Relaxed surfaces of GaSnO2 (R-3m)

Miller indices refer to the conventional cell with roughly a = 3.1 Å, c = 19.9 Å. A slab's termination, or an adsorbate's site, needn't be the most stable one. Unless it was free, the lattice is the bulk crystal's, which may come from another functional.

A (01-12) slab (3 Ga, 6 O and 3 Sn atoms), relaxed in RPBE:
12
Lattice="3.1185 0 0 0 6.9824 0 0 0 20.7137" pbc="T T F"
O 0 0.445 7.25
Sn 0 2.638 7.512
Ga 1.559 6.397 7.946
O 0 5.111 8.364
O 1.559 6.832 9.863
Sn 1.559 2.098 10.357
Ga 0 5.59 10.357
O 1.559 4.347 10.85
O 0 6.069 12.349
Ga 1.559 4.783 12.768
Sn 0 1.559 13.202
O 0 3.751 13.463

A (01-12) slab with O added as an adsorbate (6 Ga, 13 O and 6 Sn atoms), relaxed in RPBE with the first 14 atoms held:
25
Lattice="6.237 0 0 0 6.9824 0 0 0 20.7137" pbc="T T F"
O 0 0.445 6
O 3.118 0.445 6
Sn 0 2.638 6.262
Sn 3.118 2.638 6.262
Ga 1.559 6.397 6.696
Ga 4.678 6.397 6.696
O 0 5.111 7.114
O 3.118 5.111 7.114
O 1.559 6.832 8.613
O 4.678 6.832 8.613
Sn 1.559 2.098 9.107
Sn 4.678 2.098 9.107
Ga 0 5.59 9.107
Ga 3.118 5.59 9.107
O 1.546 4.318 9.6
O 4.698 4.325 9.605
O 3.111 6.01 11.038
O 0 6.093 11.092
Ga 1.57 4.858 11.522
Ga 4.69 4.864 11.53
Sn 0.263 1.647 12.281
O 0.037 3.805 12.261
O 3.16 3.888 12.423
O 4.758 1.309 13.229
Sn 3.149 2.349 13.833

A (01-12) slab with CO added as an adsorbate (1 C, 6 Ga, 13 O and 6 Sn atoms), relaxed in RPBE with the first 14 atoms held:
26
Lattice="6.237 0 0 0 6.9824 0 0 0 20.7137" pbc="T T F"
O 0 0.445 6
O 3.118 0.445 6
Sn 0 2.638 6.262
Sn 3.118 2.638 6.262
Ga 1.559 6.397 6.696
Ga 4.678 6.397 6.696
O 0 5.111 7.114
O 3.118 5.111 7.114
O 1.559 6.832 8.613
O 4.678 6.832 8.613
Sn 1.559 2.098 9.107
Sn 4.678 2.098 9.107
Ga 0 5.59 9.107
Ga 3.118 5.59 9.107
O 1.559 4.342 9.6
O 4.678 4.343 9.601
O 0.001 6.064 11.099
O 3.118 6.064 11.098
Ga 1.559 4.78 11.519
Ga 4.677 4.781 11.521
Sn 3.119 1.552 11.966
Sn 6.236 1.552 11.968
O 3.118 3.749 12.221
O 6.236 3.748 12.221
C 4.573 5.329 15.506
O 4.489 4.537 16.322

A (01-12) slab with CO added as an adsorbate (1 C, 6 Ga, 13 O and 6 Sn atoms), relaxed in RPBE with the first 14 atoms held:
26
Lattice="6.237 0 0 0 6.9824 0 0 0 20.7137" pbc="T T F"
O 0 0.445 6
O 3.118 0.445 6
Sn 0 2.638 6.262
Sn 3.118 2.638 6.262
Ga 1.559 6.397 6.696
Ga 4.678 6.397 6.696
O 0 5.111 7.114
O 3.118 5.111 7.114
O 1.559 6.832 8.613
O 4.678 6.832 8.613
Sn 1.559 2.098 9.107
Sn 4.678 2.098 9.107
Ga 0 5.59 9.107
Ga 3.118 5.59 9.107
O 1.514 4.387 9.683
O 4.694 4.393 9.692
O 0.06 6.155 11.06
O 3.133 6.114 11.188
Ga 4.531 4.81 11.624
Ga 1.631 4.951 11.583
Sn 0.037 1.202 11.697
O 2.999 3.588 11.962
Sn 3.17 1.658 12.623
C 5.688 4.194 13.225
O 0.736 4.51 13.24
O 5.152 3.534 14.116

A (01-12) slab (6 Ga, 12 O and 6 Sn atoms), relaxed in RPBE with the first 14 atoms held:
24
Lattice="6.237 0 0 0 6.9824 0 0 0 20.7137" pbc="T T F"
O 0 0.445 6
O 3.118 0.445 6
Sn 0 2.638 6.262
Sn 3.118 2.638 6.262
Ga 1.559 6.397 6.696
Ga 4.678 6.397 6.696
O 0 5.111 7.114
O 3.118 5.111 7.114
O 1.559 6.832 8.613
O 4.678 6.832 8.613
Sn 1.559 2.098 9.107
Sn 4.678 2.098 9.107
Ga 0 5.59 9.107
Ga 3.118 5.59 9.107
O 1.56 4.345 9.599
O 4.678 4.345 9.598
O 0 6.067 11.102
O 3.12 6.067 11.1
Ga 1.561 4.78 11.517
Ga 4.682 4.784 11.516
Sn 0.003 1.552 11.966
Sn 3.123 1.552 11.969
O 0.003 3.748 12.214
O 3.122 3.749 12.209

A (01-12) slab with H added as an adsorbate (6 Ga, 1 H, 12 O and 6 Sn atoms), relaxed in RPBE with the first 14 atoms held:
25
Lattice="6.237 0 0 0 6.9824 0 0 0 20.7137" pbc="T T F"
O 0 0.445 6
O 3.118 0.445 6
Sn 0 2.638 6.262
Sn 3.118 2.638 6.262
Ga 1.559 6.397 6.696
Ga 4.678 6.397 6.696
O 0 5.111 7.114
O 3.118 5.111 7.114
O 1.559 6.832 8.613
O 4.678 6.832 8.613
Sn 1.559 2.098 9.107
Sn 4.678 2.098 9.107
Ga 0 5.59 9.107
Ga 3.118 5.59 9.107
O 1.537 4.41 9.746
O 4.7 4.41 9.746
O 0 6.2 11.109
O 3.118 6.217 11.139
Ga 1.643 4.955 11.615
Ga 4.594 4.955 11.615
Sn 0 1.288 11.699
Sn 3.118 1.645 11.907
O 3.118 3.91 12.365
O 0 4.323 12.659
H 0 3.594 13.306

A (01-12) slab with OH added as an adsorbate (6 Ga, 1 H, 13 O and 6 Sn atoms), relaxed in RPBE with the first 14 atoms held:
26
Lattice="6.237 0 0 0 6.9824 0 0 0 20.7137" pbc="T T F"
O 0 0.445 6
O 3.118 0.445 6
Sn 0 2.638 6.262
Sn 3.118 2.638 6.262
Ga 1.559 6.397 6.696
Ga 4.678 6.397 6.696
O 0 5.111 7.114
O 3.118 5.111 7.114
O 1.559 6.832 8.613
O 4.678 6.832 8.613
Sn 1.559 2.098 9.107
Sn 4.678 2.098 9.107
Ga 0 5.59 9.107
Ga 3.118 5.59 9.107
O 4.663 4.314 9.548
O 1.578 4.34 9.627
O 3.135 6.179 10.985
O 6.176 5.966 11.076
Ga 4.721 4.649 11.512
Ga 1.593 4.772 11.72
Sn 6.041 1.502 11.896
O 0.02 3.608 12.184
O 3.199 3.797 12.2
Sn 2.821 0.801 12.304
O 1.739 6.062 13.346
H 2.3 5.576 13.978

A (01-12) slab with OH added as an adsorbate (6 Ga, 1 H, 13 O and 6 Sn atoms), relaxed in RPBE with the first 14 atoms held:
26
Lattice="6.237 0 0 0 6.9824 0 0 0 20.7137" pbc="T T F"
O 0 0.445 6
O 3.118 0.445 6
Sn 0 2.638 6.262
Sn 3.118 2.638 6.262
Ga 1.559 6.397 6.696
Ga 4.678 6.397 6.696
O 0 5.111 7.114
O 3.118 5.111 7.114
O 1.559 6.832 8.613
O 4.678 6.832 8.613
Sn 1.559 2.098 9.107
Sn 4.678 2.098 9.107
Ga 0 5.59 9.107
Ga 3.118 5.59 9.107
O 1.559 4.333 9.607
O 4.677 4.348 9.602
O 0.005 6.032 11.113
O 3.114 6.034 11.112
Ga 1.558 4.784 11.535
Ga 4.677 4.781 11.531
Sn 3.133 1.587 12.035
Sn 6.21 1.589 12.039
O 3.113 3.754 12.281
O 6.236 3.754 12.284
O 1.554 1.35 13.679
H 1.557 2.151 14.239

A (01-12) slab with OH added as an adsorbate (6 Ga, 1 H, 13 O and 6 Sn atoms), relaxed in RPBE with the first 14 atoms held:
26
Lattice="6.237 0 0 0 6.9824 0 0 0 20.7137" pbc="T T F"
O 0 0.445 6
O 3.118 0.445 6
Sn 0 2.638 6.262
Sn 3.118 2.638 6.262
Ga 1.559 6.397 6.696
Ga 4.678 6.397 6.696
O 0 5.111 7.114
O 3.118 5.111 7.114
O 1.559 6.832 8.613
O 4.678 6.832 8.613
Sn 1.559 2.098 9.107
Sn 4.678 2.098 9.107
Ga 0 5.59 9.107
Ga 3.118 5.59 9.107
O 1.532 4.395 9.72
O 4.705 4.395 9.72
O 0 1.845 10.491
O 3.118 6.141 11.13
O 0 6.028 11.324
Ga 1.628 4.84 11.611
Ga 4.609 4.84 11.611
Sn 3.118 1.487 12.036
Sn 0 1.045 12.448
O 3.118 3.861 12.388
O 0 3.808 12.592
H 0 3.987 13.55
